Relaxed structures: I4/mcm Ta2B(001) on Fm-3m Pt(100)

1 cell of Ta2B(001) on 4 of Pt(100), with [100] along [011]; the film is strained by −3.5% and −3.5% in the plane and +3.0% along its normal. The learned potential PET-MAD placed the film on the substrate, for up to three pairs of terminations. DFT then relaxed up to 6 Å on each side of the interface, with the rest of the substrate held and the rest of the film rigid, and the same atoms of each slab alone.

The interface (10 B, 24 Pt and 20 Ta atoms), relaxed in r2SCAN+rVV10:
54
Lattice="5.5655 0 0 0 5.5655 0 0 0 35.84" pbc="T T F"
Pt 1.392 1.393 6.604
Pt 4.175 1.393 6.604
Pt 1.392 4.176 6.604
Pt 4.175 4.176 6.604
Pt 0 0 8.516
Pt 2.783 0 8.516
Pt 0 2.783 8.516
Pt 2.783 2.783 8.516
Pt 1.39 1.391 10.477
Pt 4.173 1.391 10.477
Pt 1.39 4.174 10.477
Pt 4.173 4.174 10.477
Pt 0 0 12.437
Pt 2.782 0 12.425
Pt 0 2.783 12.425
Pt 2.783 2.783 12.437
Pt 1.38 1.379 14.411
Pt 4.162 1.404 14.411
Pt 1.405 4.162 14.411
Pt 4.187 4.187 14.411
Pt 0.002 0.001 16.341
Pt 2.785 2.783 16.341
Pt 2.784 0.001 16.616
Pt 0.003 2.784 16.616
Ta 4.58 0.991 18.571
Ta 1.797 1.796 18.572
Ta 3.774 3.773 18.571
Ta 0.991 4.579 18.572
B 2.785 0.002 19.826
B 0.003 2.785 19.829
Ta 0.927 0.926 21.078
Ta 3.709 1.86 21.078
Ta 1.862 3.709 21.078
Ta 4.644 4.644 21.078
B 2.786 0.002 22.314
B 0.003 2.785 22.311
Ta 4.645 0.926 23.559
Ta 1.862 1.861 23.559
Ta 3.71 3.708 23.559
Ta 0.927 4.643 23.558
B 2.786 0.001 24.765
B 0.003 2.785 24.763
Ta 0.947 0.945 26.056
Ta 3.729 1.842 26.056
Ta 1.841 3.729 26.057
Ta 4.625 4.625 26.057
B 2.786 0.001 27.354
B 0.005 2.785 27.355
Ta 4.63 0.943 28.556
Ta 1.847 1.847 28.556
Ta 3.73 3.727 28.558
Ta 0.945 4.627 28.558
B 2.787 0.003 29.258
B 0.006 2.782 29.261

The strained slab of I4/mcm Ta2B(001) alone (10 B and 20 Ta atoms), relaxed in r2SCAN+rVV10:
30
Lattice="5.5655 0 0 0 5.5655 0 0 0 24" pbc="T T F"
Ta 4.645 0.927 6.666
Ta 1.862 1.859 6.666
Ta 3.713 3.709 6.666
Ta 0.93 4.641 6.666
B 2.788 0.001 7.826
B 0.005 2.784 7.828
Ta 0.942 0.938 9.138
Ta 3.724 1.847 9.138
Ta 1.851 3.721 9.138
Ta 4.633 4.63 9.138
B 2.788 0.001 10.362
B 0.005 2.784 10.361
Ta 4.649 0.922 11.622
Ta 1.866 1.863 11.622
Ta 3.709 3.705 11.622
Ta 0.926 4.645 11.622
B 2.788 0 12.829
B 0.005 2.784 12.828
Ta 0.948 0.944 14.121
Ta 3.731 1.841 14.121
Ta 1.843 3.728 14.121
Ta 4.627 4.624 14.122
B 2.788 0 15.419
B 0.007 2.784 15.42
Ta 4.631 0.942 16.62
Ta 1.849 1.846 16.621
Ta 3.731 3.726 16.623
Ta 0.947 4.626 16.623
B 2.789 0.002 17.322
B 0.008 2.781 17.326

The interface (10 B, 24 Pt and 20 Ta atoms), relaxed in r2SCAN+rVV10:
54
Lattice="5.5655 0 0 0 5.5655 0 0 0 35.84" pbc="T T F"
Pt 1.392 1.393 6.547
Pt 4.175 1.393 6.547
Pt 1.392 4.176 6.547
Pt 4.175 4.176 6.547
Pt 0 0 8.459
Pt 2.783 0 8.459
Pt 0 2.783 8.459
Pt 2.783 2.783 8.459
Pt 1.39 1.391 10.42
Pt 4.173 1.391 10.42
Pt 1.39 4.174 10.42
Pt 4.173 4.174 10.42
Pt -0.001 0 12.37
Pt 2.782 0 12.38
Pt -0.001 2.782 12.38
Pt 2.782 2.783 12.373
Pt 1.357 1.387 14.359
Pt 4.178 1.356 14.358
Pt 1.388 4.208 14.359
Pt 4.209 4.177 14.358
Pt 2.782 2.782 16.284
Pt 0 2.781 16.364
Pt 2.786 5.564 16.364
Pt 0.003 5.563 16.66
B 2.787 2.777 18.235
Ta 1.752 0.905 18.655
Ta 4.659 1.742 18.655
Ta 0.915 3.812 18.654
Ta 3.822 4.649 18.654
B 2.787 2.777 19.894
B 0.004 5.559 20.111
Ta 3.682 0.959 21.212
Ta 0.969 1.882 21.213
Ta 4.605 3.671 21.212
Ta 1.892 4.595 21.212
B 0.004 5.559 22.294
B 2.787 2.776 22.567
Ta 1.856 0.924 23.703
Ta 4.64 1.847 23.704
Ta 0.935 3.707 23.704
Ta 3.717 4.63 23.702
B 2.788 2.776 24.845
B 0.006 5.559 25.008
Ta 3.708 0.958 26.207
Ta 0.972 1.857 26.206
Ta 4.604 3.697 26.206
Ta 1.868 4.593 26.207
B 0.007 5.558 27.342
B 2.791 2.776 27.565
Ta 1.811 0.901 28.685
Ta 4.666 1.801 28.685
Ta 0.915 3.754 28.687
Ta 3.768 4.653 28.688
B 2.791 2.775 29.34

The strained slab of I4/mcm Ta2B(001) alone (10 B and 20 Ta atoms), relaxed in r2SCAN+rVV10:
30
Lattice="5.5655 0 0 0 5.5655 0 0 0 25.6" pbc="T T F"
B 2.787 2.772 7.116
Ta 1.797 0.888 7.823
Ta 4.672 1.782 7.823
Ta 0.902 3.763 7.823
Ta 3.777 4.657 7.823
B 2.787 2.772 8.906
B 0.004 5.555 9.238
Ta 3.672 0.962 10.316
Ta 0.977 1.888 10.316
Ta 4.597 3.656 10.316
Ta 1.903 4.582 10.316
B 0.004 5.555 11.365
B 2.787 2.772 11.678
Ta 1.856 0.919 12.799
Ta 4.64 1.842 12.8
Ta 0.935 3.703 12.799
Ta 3.717 4.625 12.798
B 2.788 2.771 13.941
B 0.006 5.554 14.103
Ta 3.708 0.954 15.302
Ta 0.972 1.853 15.301
Ta 4.604 3.693 15.301
Ta 1.868 4.589 15.303
B 0.007 5.554 16.437
B 2.791 2.772 16.661
Ta 1.811 0.897 17.78
Ta 4.666 1.797 17.78
Ta 0.915 3.75 17.783
Ta 3.768 4.649 17.783
B 2.791 2.77 18.436

The interface (10 B, 24 Pt and 20 Ta atoms), relaxed in r2SCAN+rVV10:
54
Lattice="5.5655 0 0 0 5.5655 0 0 0 35.84" pbc="T T F"
Pt 1.392 1.393 6.797
Pt 4.175 1.393 6.797
Pt 1.392 4.176 6.797
Pt 4.175 4.176 6.797
Pt 0 0 8.709
Pt 2.783 0 8.709
Pt 0 2.783 8.709
Pt 2.783 2.783 8.709
Pt 1.39 1.391 10.671
Pt 4.173 1.391 10.671
Pt 1.39 4.174 10.671
Pt 4.173 4.174 10.671
Pt 0.002 0.006 12.627
Pt 2.776 0.002 12.627
Pt 0.006 2.781 12.627
Pt 2.78 2.776 12.627
Pt 4.176 1.391 14.492
Pt 1.392 4.175 14.492
Pt 4.176 4.173 14.698
Pt 1.393 1.391 14.85
Pt 5.054 0.39 16.872
Pt 3.309 2.389 16.874
Pt 0.399 3.3 16.874
Pt 2.398 5.045 16.872
B 1.398 1.39 17.004
B 4.181 4.173 17.741
Ta 3.216 0.506 19.18
Ta 5.146 2.273 19.18
Ta 2.282 3.207 19.18
Ta 0.515 5.138 19.18
B 4.181 4.173 20.305
B 1.399 1.389 20.423
Ta 5.104 0.448 21.678
Ta 3.259 2.332 21.678
Ta 0.457 3.25 21.678
Ta 2.341 5.095 21.678
B 1.399 1.389 22.899
B 4.181 4.172 22.953
Ta 3.251 0.46 24.177
Ta 5.112 2.32 24.177
Ta 2.329 3.242 24.175
Ta 0.468 5.102 24.176
B 1.4 1.388 25.404
B 4.182 4.171 25.403
Ta 5.13 0.442 26.673
Ta 3.235 2.337 26.673
Ta 0.452 3.226 26.674
Ta 2.348 5.118 26.674
B 1.402 1.389 27.931
B 4.184 4.17 27.937
Ta 3.243 0.454 29.12
Ta 5.125 2.325 29.12
Ta 2.337 3.233 29.119
Ta 0.462 5.115 29.118

The strained slab of I4/mcm Ta2B(001) alone (10 B and 20 Ta atoms), relaxed in r2SCAN+rVV10:
30
Lattice="5.5655 0 0 0 5.5655 0 0 0 24" pbc="T T F"
B 1.399 1.387 6.674
B 4.182 4.17 6.675
Ta 3.257 0.463 7.395
Ta 5.106 2.311 7.395
Ta 2.323 3.245 7.395
Ta 0.474 5.094 7.395
B 1.399 1.387 8.582
B 4.182 4.17 8.582
Ta 5.111 0.457 9.892
Ta 3.252 2.317 9.892
Ta 0.469 3.24 9.892
Ta 2.329 5.099 9.892
B 1.399 1.387 11.146
B 4.181 4.17 11.147
Ta 3.252 0.457 12.384
Ta 5.112 2.317 12.383
Ta 2.329 3.24 12.382
Ta 0.468 5.1 12.383
B 1.4 1.386 13.611
B 4.183 4.168 13.61
Ta 5.13 0.44 14.88
Ta 3.235 2.334 14.88
Ta 0.452 3.224 14.88
Ta 2.348 5.115 14.88
B 1.402 1.386 16.138
B 4.184 4.168 16.144
Ta 3.243 0.452 17.326
Ta 5.125 2.322 17.326
Ta 2.337 3.23 17.325
Ta 0.462 5.112 17.325
